Relaxed surfaces of Pt4F9Br7 (Pm)

Miller indices refer to the conventional cell with roughly a = 5.2 Å, b = 7.2 Å, c = 9.9 Å, beta = 90.5°. A slab's termination, or an adsorbate's site, needn't be the most stable one. Unless it was free, the lattice is the bulk crystal's, which may come from another functional.

A (100) slab (14 Br, 18 F and 8 Pt atoms), relaxed in r2SCAN+rVV10 with the first 12 atoms held:
40
Lattice="7.2185 0 0 0 9.9571 0 0 0 24.6509" pbc="T T F"
Pt 1.803 4.727 10.978
Pt 5.416 4.727 10.978
Br 0 3.375 12.014
Br 3.609 3.489 12.147
F 1.714 1.097 12.219
F 5.505 1.097 12.219
F 1.785 6.066 12.432
F 5.434 6.066 12.432
Br 0 8.41 12.357
Br 3.609 8.547 12.51
Pt 1.75 9.655 13.59
Pt 5.469 9.655 13.59
F 1.596 1.339 7.19
F 5.623 1.339 7.19
Br 0 8.616 7.304
Br 3.609 8.988 7.344
Pt 1.742 9.921 8.52
Pt 5.477 9.921 8.52
F 0 0.683 9.414
F 1.842 3.42 9.548
F 5.377 3.42 9.548
Br 3.609 1.261 9.568
Br 0 5.962 9.834
Br 3.609 6.05 9.925
F 1.851 8.506 9.878
F 5.367 8.506 9.878
F 0 0.525 14.409
F 1.918 3.35 14.595
F 5.3 3.35 14.595
Br 3.609 0.933 14.729
F 1.742 8.286 14.959
F 5.476 8.286 14.959
Br 0 5.839 15.053
Br 3.609 6.006 15.276
Pt 1.801 4.574 16.133
Pt 5.418 4.574 16.133
Br 0 3.14 17.049
Br 3.609 3.351 17.314
F 1.669 5.74 17.659
F 5.55 5.74 17.659

A (100) slab (21 Br, 27 F and 12 Pt atoms), relaxed in r2SCAN+rVV10 with the first 28 atoms held:
60
Lattice="7.2185 0 0 0 9.9571 0 0 0 29.7596" pbc="T T F"
Br 0 3.375 12.014
Br 3.609 3.489 12.147
F 1.714 1.097 12.219
F 5.505 1.097 12.219
F 1.785 6.066 12.432
F 5.434 6.066 12.432
Br 0 8.41 12.357
Br 3.609 8.547 12.51
Pt 1.75 9.655 13.59
Pt 5.469 9.655 13.59
F 0 0.541 14.434
F 1.83 3.256 14.631
F 5.388 3.256 14.631
Br 3.609 0.939 14.757
Br 0 5.814 14.924
Br 3.609 5.908 15.022
F 1.769 8.27 14.99
F 5.45 8.27 14.99
Pt 1.803 4.574 16.087
Pt 5.416 4.574 16.087
Br 0 3.222 17.123
F 1.714 0.944 17.327
F 5.505 0.944 17.327
Br 3.609 3.336 17.256
F 1.785 5.913 17.541
F 5.434 5.913 17.541
Br 0 8.257 17.466
Br 3.609 8.394 17.619
F 1.593 1.299 7.188
F 5.626 1.299 7.188
Br 0 8.573 7.308
Br 3.609 8.948 7.342
Pt 1.742 9.882 8.519
Pt 5.476 9.882 8.519
F 0 0.645 9.414
Br 3.609 1.227 9.563
F 1.845 3.389 9.594
F 5.373 3.389 9.594
Br 0 5.937 9.856
Br 3.609 6.03 9.945
F 1.856 8.47 9.879
F 5.363 8.47 9.879
Pt 1.806 4.708 11.014
Pt 5.413 4.708 11.014
Pt 1.745 9.486 18.666
Pt 5.474 9.486 18.666
F 0 0.36 19.488
F 1.913 3.187 19.702
F 5.305 3.187 19.702
Br 3.609 0.76 19.82
F 1.735 8.107 20.026
F 5.483 8.107 20.026
Br 0 5.679 20.164
Br 3.609 5.84 20.378
Pt 1.801 4.41 21.239
Pt 5.418 4.41 21.239
Br 0 2.979 22.159
Br 3.609 3.182 22.415
F 1.673 5.578 22.764
F 5.545 5.578 22.764
